Relaxed structures from a DFT study of interstitial H near the interface of amorphous Al2O3 on amorphous InGa3Zn2O8

They can include metastable forms and reference structures, such as a clean host or a free molecule. Learned potentials proposed many of the starting structures, and made any amorphous part.

A periodic cell (Al52Ga30HIn10O158Zn20, charge +1), relaxed in r2SCAN:
271
Lattice="11 0 0 0 11 0 0 0 25.3497" pbc="T T T"
Ga 8.396 3.926 0.244
O 7.881 9.405 0.262
O 0.254 9.929 0.29
In 2.514 3.898 0.455
Zn 3.59 0.682 0.696
O 5.585 7.202 0.75
Zn 7.617 0.38 0.758
Ga 5.542 5.209 1
Ga 3.55 7.357 0.985
O 1.631 7.786 1.049
Ga 9.578 9.108 0.968
O 3.689 5.477 1.15
O 5.776 3.205 1.23
O 9.016 5.466 1.172
In 0.058 6.212 1.28
O 8.975 2.816 1.617
O 2.997 2.282 1.68
Zn 10.917 2.866 1.711
O 3.336 10.033 1.65
O 0.368 0.985 1.77
Zn 1.461 9.792 1.89
O 6.282 0.351 2.183
O 8.996 10.576 2.162
O 0.85 4.438 2.29
O 9.914 7.805 2.32
Ga 6.036 2.09 2.632
O 6.02 5.511 2.818
Zn 8.342 6.399 2.779
O 3.954 7.805 2.795
O 7.285 8 3.071
Ga 10.302 0.384 3.195
Zn 8.697 3.659 3.3
Ga 5.654 7.288 3.368
Ga 3.868 9.808 3.404
Ga 2.841 2.002 3.464
In 7.298 10.017 3.486
O 0.405 9.833 3.589
O 0.973 6.705 3.741
O 7.285 2.439 3.948
O 4.653 2.53 3.878
Zn 4.798 4.569 3.935
O 2.862 0.296 4.039
Ga 10.749 8.073 3.963
Ga 1.295 4.79 4.058
O 10.013 1.883 4.283
O 8.723 5.233 4.315
Zn 2.799 7.119 4.325
O 5.426 9.731 4.372
O 1.77 2.931 4.581
O 3.115 5.207 4.668
O 8.7 10.68 4.925
O 2.962 8.892 5.029
Zn 1.64 10.343 5.131
Ga 8.315 1.516 5.226
O 5.189 7.208 5.182
Ga 5.494 2.43 5.582
O 5.908 4.242 5.636
O 10.068 7.988 5.628
O 0.529 4.71 5.79
Zn 10.693 2.929 5.881
Ga 4.63 8.843 5.975
O 6.656 1.112 6.105
In 7.811 4.985 6.229
Zn 4.804 5.852 6.429
O 8.753 2.857 6.511
In 2.44 3.857 6.535
Zn 10.759 6.319 6.615
O 4.038 2.419 6.731
In 9.136 9.56 6.697
O 0.576 10.292 6.678
O 4.541 10.441 6.98
O 7.097 9.149 7.188
O 0.95 2.467 7.438
O 1.378 7.044 7.431
Ga 6.319 10.795 7.412
O 9.209 5.713 7.497
O 3.639 5.079 7.747
O 6.324 5.997 7.654
Zn 1.492 0.589 7.767
O 4.227 8.038 7.783
Ga 0.88 8.73 7.751
O 8.849 0.237 8.089
Ga 4.436 1.916 8.449
O 10.137 8.804 8.441
In 8.042 2.215 8.497
O 6.125 1.178 8.694
Zn 2.897 6.697 8.711
Ga 3.861 9.78 8.664
In 6.191 7.816 8.772
O 3.143 0.728 8.882
O 2.033 9.515 8.9
Ga 5.461 4.821 8.956
O 7.138 3.996 9.099
Ga 0.376 2.741 9.216
Zn 8.784 5.131 9.274
O 9.658 3.222 9.538
O 5.512 9.721 9.59
O 0.257 0.871 9.696
O 4.505 3.289 9.662
O 1.623 3.957 9.817
Ga 9.587 10.949 9.8
Ga 9.525 7.897 9.906
O 4.862 6.297 9.955
O 7.8 7.306 9.965
Zn 1.916 0.036 10.36
O 10.092 6.228 10.371
Zn 6.292 0.252 10.566
O 8.204 1.018 10.563
O 2.136 6.922 10.622
Ga 3.086 3.34 10.821
O 9.807 9.474 10.964
In 0.768 5.394 11.194
O 3.019 9.805 11.308
O 2.446 1.744 11.501
In 9.152 2.611 11.67
Zn 7.837 6.317 11.729
Ga 4.42 6.372 11.754
Ga 2.203 8.302 11.884
O 5.306 1.036 12.049
O 3.525 4.674 12.035
O 0.003 3.535 12.052
O 8.199 4.468 12.13
O 6.07 6.912 12.393
Zn 3.665 0.174 12.524
O 10.276 1.059 12.792
Ga 1.053 1.549 12.762
Ga 9.854 9.111 12.818
O 8.498 7.847 12.949
O 3.488 7.476 12.976
O 0.633 8.336 12.976
O 0.681 5.645 13.298
Ga 6.178 1.874 13.393
O 1.946 0.052 13.48
Ga 6.734 8.251 13.515
O 8.024 2.117 13.613
O 5.983 3.686 13.663
Al 0.144 4.063 13.822
Zn 4.101 4.133 13.76
Al 7.823 4.099 13.818
O 6.565 10.044 13.765
O 1.351 2.781 14.041
Al 0.723 7.074 14.263
O 9.71 10.032 14.405
Ga 9.441 0.951 14.559
O 9.534 4.033 14.582
O 7.5 5.615 14.781
Al 3.749 7.512 14.809
O 4.203 5.711 15.005
O 5.52 1.372 15.108
O 5.772 7.624 15.075
O 3.369 9.315 15.083
Al 2 10.482 15.121
O 2.1 6.827 15.283
O 10.345 7.295 15.305
Al 6.482 10.855 15.299
O 3.305 3.434 15.502
Al 5.88 5.794 15.606
Al 8.79 6.499 15.704
Al 1.492 2.506 15.814
Al 2.537 5.133 15.839
O 8.081 0.372 15.902
O 10.55 1.904 15.883
O 0.829 4.294 15.883
Al 9.959 9.008 15.895
O 2.317 0.948 16.043
O 0.677 9.675 16.044
O 8.288 8.225 16.074
Al 4.814 2.708 16.157
Al 9.864 3.586 16.368
O 5.85 4.134 16.472
O 5.753 9.824 16.507
Al 6.605 8.226 16.704
Al 4.082 9.382 16.718
O 8.16 2.888 16.949
O 9.041 5.203 16.925
O 4.103 7.666 17.004
O 6.723 6.388 17.165
Al 7.371 4.434 17.352
Al 8.058 1.225 17.458
O 2.643 5.298 17.586
O 4.382 1.961 17.658
O 2.948 10.204 17.671
O 1.619 2.576 17.769
Al 1.179 9.643 17.779
Al 2.755 1.038 17.915
Al 2.916 6.974 18.1
O 10.396 3.486 18.198
O 1.476 7.972 18.228
O 10.27 9.135 18.164
O 6.622 0.651 18.316
Al 1.268 4.344 18.331
O 6.922 8.565 18.43
O 9.416 0.813 18.522
Al 10.991 1.815 18.539
O 0.975 0.238 18.591
O 0.21 5.748 18.6
Al 7.343 6.859 18.892
Al 9.55 5.077 18.952
Al 10.834 7.459 18.956
O 7.584 4.81 19.077
O 9.081 6.886 19.085
Al 5.213 1.599 19.21
Al 6.462 10.113 19.31
Al 9.488 10.232 19.384
O 3.488 0.966 19.676
O 3.557 6.776 19.72
O 4.844 9.389 19.662
O 6.046 2.952 20.13
O 1.964 4.261 20.069
O 6.086 6.508 20.107
O 0.542 1.925 20.258
O 7.975 9.972 20.272
Al 1.042 0.178 20.484
Al 6.242 4.743 20.528
Al 4.924 7.823 20.526
O 5.811 0.498 20.617
O 2.176 9.782 20.599
O 9.864 4.723 20.683
O 0.274 7.52 20.684
Al 3.866 10.505 20.68
Al 3.018 5.508 20.81
O 10.483 10.363 20.8
Al 1.389 3.05 21.252
O 4.454 4.632 21.386
Al 6.645 1.86 21.474
Al 0.12 5.849 21.542
Al 1.799 8.184 21.529
O 3.65 8.198 21.796
O 1.891 6.271 21.943
O 6.133 8.571 21.875
O 8.329 2.353 21.98
O 7.282 4.895 22.043
Al 7.598 9.547 21.956
Al 8.96 4.21 22.148
O 1.078 0.426 22.286
O 2.771 2.462 22.265
O 0.499 4.008 22.403
O 4.005 10.928 22.508
Al 10.672 10.213 22.602
Al 4.211 3.422 22.668
O 9.135 9.063 22.736
O 9.866 6.067 22.785
O 7.169 0.107 22.878
O 5.701 2.478 22.851
O 0.891 8.864 23.049
Al 2.558 0.834 23.052
Al 4.692 8.055 23.18
O 5.125 6.408 23.402
Al 8.504 1.367 23.471
Al 6.686 5.766 23.477
Al 9.306 7.489 23.579
Al 5.458 10.887 23.583
O 10.011 0.496 23.89
O 9.33 3.793 23.95
H 2.874 6.911 24.028
Al 0.098 4.009 24.082
O 7.644 7.138 24.107
O 5.464 9.242 24.285
O 4.109 3.55 24.428
O 3.086 7.791 24.402
O 2.141 0.55 24.708
Al 5.759 2.65 24.787
Al 1.03 8.448 24.78
O 5.139 0.946 24.93
O 7.578 1.937 24.878
O 6.711 4.59 24.861
O 1.007 5.214 24.987
O 10.331 7.723 25.01
O 0.563 2.63 25.097
Al 0.434 0.786 25.237
Al 6.661 8.235 25.16

A periodic cell (Al52Ga30HIn10O158Zn20, charge +1), relaxed in r2SCAN:
271
Lattice="11 0 0 0 11 0 0 0 25.3497" pbc="T T T"
O 7.871 9.383 0.232
Ga 8.31 3.883 0.302
O 0.257 9.871 0.301
In 2.452 3.868 0.521
O 5.527 7.147 0.605
Zn 3.563 0.643 0.695
Zn 7.611 0.355 0.774
Ga 5.499 5.211 0.992
Ga 3.411 7.317 1.016
Ga 9.573 9.069 0.961
O 5.798 3.188 1.235
O 3.645 5.444 1.184
O 8.919 5.43 1.228
In 10.96 6.152 1.25
O 1.497 7.694 1.181
O 2.981 2.241 1.705
O 8.913 2.776 1.668
O 3.274 10.046 1.715
O 0.337 0.924 1.821
Zn 10.861 2.8 1.785
Zn 1.415 9.694 1.922
O 6.266 0.34 2.194
O 8.97 10.531 2.162
O 0.785 4.41 2.315
O 9.852 7.768 2.339
Ga 6.023 2.077 2.646
O 5.98 5.521 2.809
Zn 8.277 6.407 2.808
O 3.918 7.785 2.791
O 7.205 8.005 3.01
Ga 10.262 0.324 3.236
Zn 8.645 3.685 3.315
Ga 5.601 7.285 3.397
Ga 3.832 9.812 3.444
Ga 2.819 1.974 3.488
In 7.268 10.002 3.495
O 0.37 9.782 3.626
O 0.932 6.674 3.844
O 4.636 2.525 3.882
Zn 4.77 4.559 3.927
O 7.252 2.442 3.979
Ga 10.698 8.028 3.977
O 2.858 0.296 4.128
Ga 1.26 4.774 4.079
O 10.003 1.855 4.3
O 8.69 5.247 4.341
Zn 2.764 7.106 4.342
O 5.401 9.713 4.391
O 1.747 2.921 4.592
O 3.096 5.191 4.68
O 8.69 10.671 4.913
O 2.941 8.875 5.051
Zn 1.601 10.315 5.147
Ga 8.308 1.513 5.232
O 5.171 7.205 5.208
Ga 5.503 2.433 5.575
O 5.902 4.25 5.634
O 10.01 7.968 5.645
O 0.514 4.682 5.826
Zn 10.697 2.892 5.888
Ga 4.603 8.837 6.001
O 6.651 1.101 6.107
In 7.803 4.987 6.257
Zn 4.796 5.826 6.431
O 8.747 2.855 6.52
In 2.437 3.847 6.542
Zn 10.748 6.309 6.61
O 4.051 2.427 6.736
In 9.134 9.566 6.706
O 0.53 10.282 6.689
O 4.533 10.438 6.998
O 7.096 9.153 7.199
O 0.96 2.437 7.447
O 1.357 7.045 7.44
Ga 6.31 10.795 7.417
O 9.203 5.722 7.52
O 6.316 6.002 7.662
Zn 1.506 0.56 7.771
O 3.628 5.08 7.757
O 4.213 8.045 7.814
Ga 0.858 8.726 7.766
O 8.858 0.243 8.095
Ga 4.447 1.925 8.452
In 8.05 2.215 8.503
O 10.126 8.822 8.472
O 6.134 1.182 8.697
Zn 2.887 6.696 8.701
Ga 3.861 9.791 8.691
In 6.191 7.824 8.776
O 3.156 0.742 8.897
O 2.017 9.56 8.875
Ga 5.472 4.828 8.966
O 7.148 3.999 9.103
Ga 0.389 2.738 9.216
Zn 8.797 5.122 9.287
O 9.672 3.225 9.543
O 5.519 9.728 9.602
O 0.256 0.881 9.727
O 4.52 3.3 9.665
O 1.627 3.972 9.807
Ga 9.597 10.944 9.803
Ga 9.514 7.911 9.93
O 4.877 6.303 9.967
O 7.786 7.344 9.994
Zn 1.916 0.055 10.364
O 10.062 6.237 10.408
Zn 6.317 0.255 10.563
O 8.219 1.022 10.571
O 2.104 6.949 10.593
Ga 3.094 3.366 10.811
O 9.811 9.485 10.992
In 0.767 5.412 11.182
O 3.037 9.811 11.276
O 2.466 1.766 11.489
In 9.176 2.615 11.669
Zn 7.876 6.322 11.733
Ga 4.467 6.373 11.763
Ga 2.216 8.311 11.862
O 5.332 1.054 12.038
O 0.028 3.548 12.046
O 3.54 4.693 12.032
O 8.215 4.47 12.126
O 6.108 6.905 12.42
Zn 3.692 0.192 12.483
O 10.304 1.079 12.804
Ga 1.079 1.573 12.751
Ga 9.88 9.129 12.844
O 3.513 7.492 12.95
O 8.54 7.842 12.983
O 0.665 8.366 12.981
O 0.695 5.678 13.29
Ga 6.197 1.898 13.38
O 1.985 0.072 13.45
Ga 6.773 8.262 13.516
O 8.043 2.134 13.612
O 5.999 3.706 13.663
O 6.594 10.055 13.749
Al 0.184 4.087 13.808
Zn 4.111 4.146 13.754
Al 7.85 4.104 13.815
O 1.399 2.808 14.023
Al 0.751 7.104 14.264
O 9.736 10.052 14.431
Ga 9.472 0.967 14.564
O 9.57 4.042 14.56
O 7.53 5.615 14.794
Al 3.774 7.527 14.774
O 4.227 5.732 14.997
O 5.542 1.392 15.097
O 5.795 7.638 15.075
O 3.415 9.322 15.071
Al 2.057 10.505 15.087
O 2.134 6.851 15.276
O 10.389 7.332 15.326
Al 6.508 10.876 15.277
O 3.333 3.462 15.505
Al 5.901 5.816 15.6
Al 8.827 6.537 15.675
Al 1.544 2.529 15.794
Al 2.564 5.164 15.849
O 8.096 0.401 15.892
O 10.604 1.922 15.878
O 0.859 4.318 15.862
Al 9.996 9.044 15.943
O 2.373 0.97 16.017
O 0.745 9.698 16.002
Al 4.848 2.734 16.142
O 8.305 8.244 16.061
Al 9.924 3.611 16.335
O 5.882 4.158 16.462
O 5.788 9.851 16.491
Al 6.628 8.252 16.689
Al 4.125 9.389 16.706
O 8.21 2.918 16.899
O 9.108 5.237 16.892
O 4.154 7.684 17.04
O 6.765 6.399 17.168
Al 7.432 4.47 17.281
Al 8.064 1.263 17.438
O 2.666 5.319 17.602
O 4.414 2.011 17.652
O 1.657 2.589 17.745
Al 1.26 9.678 17.719
O 3.013 10.241 17.656
Al 2.8 1.071 17.893
O 10.262 9.171 18.033
Al 2.964 6.995 18.134
O 10.456 3.523 18.171
O 1.514 8.01 18.186
O 6.634 0.703 18.326
Al 1.294 4.35 18.347
O 6.918 8.604 18.423
O 9.449 0.849 18.459
Al 0.026 1.823 18.48
O 1.002 0.233 18.556
O 0.265 5.8 18.614
Al 10.848 7.527 18.846
Al 9.6 5.108 18.878
Al 7.354 6.931 18.871
O 7.706 4.753 19.018
O 9.097 6.918 19.016
Al 5.229 1.651 19.209
Al 6.46 10.139 19.336
Al 9.522 10.276 19.32
O 3.504 1.008 19.656
O 4.84 9.392 19.704
O 3.552 6.774 19.776
O 1.929 4.207 20.096
O 6.106 6.429 20.062
O 0.53 1.899 20.205
O 6.008 3.032 20.184
O 8.019 10.077 20.215
Al 6.556 4.734 20.425
Al 1.048 0.17 20.456
O 5.803 0.554 20.619
O 9.896 4.809 20.623
O 0.207 7.729 20.578
Al 4.992 7.826 20.627
O 2.221 9.795 20.603
Al 3.888 10.559 20.663
Al 2.892 5.517 20.825
O 10.495 10.361 20.753
Al 1.262 3.024 21.279
Al 10.945 6.124 21.358
Al 6.631 1.896 21.518
Al 1.786 8.224 21.52
O 4.201 4.757 21.724
O 6.317 8.525 21.667
O 1.683 6.295 21.832
O 3.647 8.105 21.899
Al 7.657 9.562 21.883
O 8.334 2.339 22.015
O 7.39 4.87 22.022
Al 9.174 4.164 22.18
O 1.052 0.402 22.261
O 2.652 2.449 22.31
O 0.126 3.666 22.439
O 3.984 10.938 22.494
Al 10.677 10.198 22.582
H 4.643 5.751 22.665
O 9.842 6.122 22.714
O 9.155 9.073 22.712
Al 4.095 3.348 22.754
O 7.153 0.085 22.86
O 5.644 2.484 22.872
O 0.878 8.845 23.039
Al 2.51 0.796 23.06
O 5.149 6.373 23.314
Al 8.484 1.305 23.478
Al 6.8 5.714 23.464
Al 4.294 7.965 23.499
Al 9.307 7.512 23.573
Al 5.443 10.823 23.552
O 9.998 0.457 23.9
O 9.257 3.897 24.055
O 7.643 7.124 24.085
Al 0.027 3.891 24.154
O 5.456 9.149 24.167
O 4.051 3.468 24.505
O 2.949 7.966 24.62
O 2.111 0.522 24.715
Al 5.725 2.594 24.806
O 6.648 4.577 24.843
Al 1.11 8.373 24.786
O 5.133 0.869 24.923
O 7.559 1.905 24.878
O 0.955 5.122 24.983
O 10.327 7.684 25.005
Al 6.652 8.219 25.123
O 0.494 2.55 25.182
Al 0.41 0.718 25.285

A periodic cell (Al52Ga30HIn10O158Zn20, charge +1), relaxed in r2SCAN:
271
Lattice="11 0 0 0 11 0 0 0 25.3497" pbc="T T T"
Ga 8.347 3.906 0.225
O 7.869 9.369 0.209
O 0.278 9.901 0.281
In 2.499 3.864 0.454
Zn 7.569 0.327 0.728
Zn 3.593 0.646 0.68
O 5.577 7.168 0.683
Ga 9.579 9.082 0.929
Ga 5.521 5.218 0.962
Ga 3.433 7.325 1.004
O 3.663 5.448 1.147
O 8.966 5.464 1.126
O 5.763 3.184 1.202
In 10.999 6.181 1.224
O 1.512 7.724 1.189
O 8.945 2.824 1.612
O 2.985 2.252 1.673
Zn 10.886 2.85 1.731
O 3.285 10.056 1.702
O 0.336 0.973 1.774
Zn 1.427 9.708 1.915
O 8.972 10.544 2.129
O 6.258 0.338 2.175
O 0.813 4.445 2.275
O 9.864 7.784 2.312
Ga 6.015 2.081 2.613
Zn 8.305 6.401 2.743
O 5.998 5.5 2.79
O 3.928 7.792 2.78
O 7.241 7.992 3.054
Ga 10.265 0.356 3.183
Zn 8.656 3.674 3.282
Ga 5.619 7.272 3.349
Ga 3.843 9.827 3.433
Ga 2.814 1.988 3.458
In 7.274 10.002 3.47
O 0.365 9.814 3.601
O 0.938 6.695 3.836
O 7.258 2.44 3.934
O 4.633 2.528 3.862
Zn 4.768 4.563 3.901
Ga 10.7 8.051 3.954
O 2.851 0.311 4.102
Ga 1.264 4.793 4.053
O 9.996 1.87 4.265
O 8.706 5.247 4.29
Zn 2.778 7.118 4.324
O 5.408 9.741 4.385
O 1.739 2.934 4.56
O 3.098 5.198 4.66
O 8.676 10.681 4.901
O 2.944 8.892 5.032
Zn 1.6 10.329 5.13
Ga 8.302 1.522 5.202
O 5.165 7.209 5.171
Ga 5.485 2.441 5.558
O 5.901 4.253 5.611
O 10.027 7.99 5.629
O 0.516 4.696 5.802
Zn 10.695 2.906 5.86
Ga 4.61 8.843 5.975
O 6.648 1.127 6.097
In 7.807 4.996 6.205
Zn 4.802 5.838 6.408
O 8.744 2.869 6.485
In 2.432 3.858 6.522
Zn 10.751 6.322 6.589
O 4.04 2.431 6.725
In 9.129 9.576 6.682
O 0.548 10.292 6.686
O 4.529 10.444 6.984
O 7.093 9.163 7.194
O 0.951 2.455 7.43
Ga 6.307 10.806 7.387
O 9.193 5.734 7.482
O 1.341 7.053 7.459
O 6.317 6.002 7.643
O 3.632 5.086 7.737
Zn 1.502 0.582 7.764
O 4.217 8.047 7.784
Ga 0.857 8.743 7.77
O 8.856 0.259 8.062
Ga 4.44 1.926 8.442
In 8.039 2.221 8.466
O 10.116 8.862 8.473
O 6.125 1.175 8.686
Zn 2.897 6.706 8.684
Ga 3.858 9.79 8.67
In 6.189 7.822 8.762
O 3.145 0.748 8.896
Ga 5.463 4.829 8.946
O 2.025 9.546 8.893
O 7.137 3.997 9.1
Ga 0.374 2.744 9.205
Zn 8.786 5.13 9.25
O 9.652 3.221 9.511
O 5.497 9.712 9.607
O 0.256 0.88 9.702
O 4.512 3.299 9.657
O 1.633 3.961 9.794
Ga 9.6 10.927 9.763
Ga 9.511 7.911 9.917
O 4.872 6.304 9.95
O 7.788 7.32 9.976
Zn 1.912 0.066 10.37
O 10.084 6.237 10.355
Zn 6.303 0.244 10.552
O 8.215 0.994 10.55
O 2.142 6.951 10.604
Ga 3.092 3.356 10.813
O 9.812 9.48 10.983
In 0.783 5.424 11.141
O 3.008 9.83 11.314
O 2.457 1.775 11.534
In 9.138 2.588 11.639
Zn 7.849 6.312 11.728
Ga 4.442 6.381 11.745
Ga 2.211 8.315 11.88
O 5.328 1.041 12.038
O 10.993 3.54 11.959
O 3.529 4.693 12.029
O 8.234 4.469 12.144
O 6.086 6.901 12.41
Zn 3.689 0.188 12.517
O 10.306 1.105 12.829
Ga 1.089 1.572 12.815
Ga 9.867 9.109 12.831
O 3.506 7.489 12.962
O 8.518 7.839 12.96
O 0.653 8.342 12.986
O 0.653 5.652 13.267
Ga 6.194 1.879 13.386
O 1.986 0.084 13.508
Ga 6.756 8.248 13.525
O 8.039 2.132 13.614
O 5.993 3.69 13.663
Al 0.065 4.068 13.667
Al 7.832 4.1 13.825
Zn 4.116 4.164 13.754
O 6.584 10.043 13.762
O 1.294 2.874 14.073
Al 0.739 7.065 14.258
O 9.735 10.034 14.417
Ga 9.462 0.956 14.578
O 9.567 4.05 14.597
O 7.521 5.616 14.79
Al 3.769 7.518 14.787
O 4.234 5.729 15.013
O 5.536 1.371 15.095
O 5.795 7.634 15.089
O 3.399 9.307 15.097
Al 2.04 10.49 15.143
O 2.124 6.814 15.268
O 10.368 7.29 15.309
Al 6.501 10.854 15.296
O 3.324 3.452 15.492
Al 5.905 5.815 15.622
Al 8.809 6.504 15.714
Al 1.494 2.537 15.839
O 8.095 0.385 15.898
O 10.571 1.917 15.905
Al 2.6 5.156 15.89
Al 9.991 9.002 15.907
O 2.33 0.98 16.034
O 0.71 9.672 16.043
Al 4.839 2.72 16.133
O 0.904 4.305 16.139
O 8.316 8.228 16.09
Al 9.875 3.587 16.388
O 5.864 4.149 16.47
O 5.788 9.825 16.515
Al 6.637 8.231 16.736
Al 4.121 9.376 16.735
O 8.162 2.89 16.948
O 9.052 5.208 16.936
O 4.152 7.674 17.062
O 6.757 6.395 17.18
Al 7.383 4.444 17.352
Al 8.065 1.224 17.464
O 4.417 1.968 17.63
O 2.728 5.332 17.643
O 2.97 10.225 17.643
O 1.644 2.553 17.81
Al 1.213 9.639 17.773
Al 2.785 1.054 17.902
O 10.391 3.476 18.208
Al 1.236 4.369 18.183
Al 2.979 7.002 18.179
O 10.303 9.104 18.152
O 6.64 0.63 18.331
O 1.521 7.985 18.26
O 9.452 0.81 18.486
Al 0.015 1.813 18.525
O 0.188 5.759 18.54
O 6.963 8.563 18.463
O 0.986 0.219 18.592
Al 7.358 6.862 18.944
Al 9.554 5.074 18.951
Al 10.886 7.442 18.98
O 7.607 4.809 19.078
Al 5.249 1.592 19.174
O 9.108 6.893 19.186
Al 6.478 10.078 19.366
Al 9.543 10.241 19.35
O 3.515 1 19.646
O 4.828 9.361 19.675
O 3.512 6.818 19.844
O 6.095 2.915 20.113
O 1.868 4.321 20.078
O 6.04 6.457 20.083
O 8.046 10.09 20.25
O 0.523 1.9 20.254
Al 1.06 0.175 20.472
Al 6.261 4.708 20.501
O 5.784 0.472 20.616
O 2.244 9.831 20.586
O 9.854 4.67 20.675
O 0.522 7.344 20.7
Al 4.99 7.842 20.667
Al 3.938 10.568 20.661
Al 3.068 5.427 20.771
O 10.557 10.259 20.772
Al 1.369 3.035 21.223
O 4.47 4.551 21.349
Al 6.656 1.813 21.474
Al 0.116 5.726 21.533
Al 1.856 8.331 21.523
O 6.318 8.572 21.667
O 3.639 8.19 21.916
Al 7.685 9.56 21.907
O 8.335 2.323 21.977
O 7.27 4.873 22.026
Al 8.929 4.156 22.136
O 1.986 6.041 22.145
O 2.753 2.453 22.228
O 1.072 0.42 22.275
O 0.466 3.953 22.4
O 4.001 10.949 22.49
Al 4.216 3.364 22.649
Al 10.697 10.196 22.607
O 9.186 9.053 22.721
O 5.708 2.446 22.839
O 9.899 6.055 22.76
O 7.179 0.091 22.857
Al 2.551 0.831 23.044
O 0.92 8.855 23.031
H 2.129 5.828 23.082
Al 6.641 5.762 23.439
O 5.057 6.37 23.369
Al 8.504 1.338 23.475
Al 4.306 7.911 23.5
Al 5.454 10.807 23.544
Al 9.32 7.468 23.554
O 10.014 0.476 23.887
O 9.303 3.777 23.938
O 7.645 7.104 24.043
Al 0.064 3.953 24.085
O 5.444 9.148 24.174
O 4.08 3.485 24.405
O 2.94 7.959 24.616
O 2.139 0.566 24.7
Al 5.745 2.599 24.772
O 6.675 4.574 24.822
Al 1.128 8.409 24.793
O 5.158 0.872 24.907
O 7.571 1.915 24.872
O 1.015 5.18 24.919
O 10.353 7.706 24.98
O 0.537 2.605 25.113
Al 6.652 8.195 25.081
Al 0.435 0.757 25.256
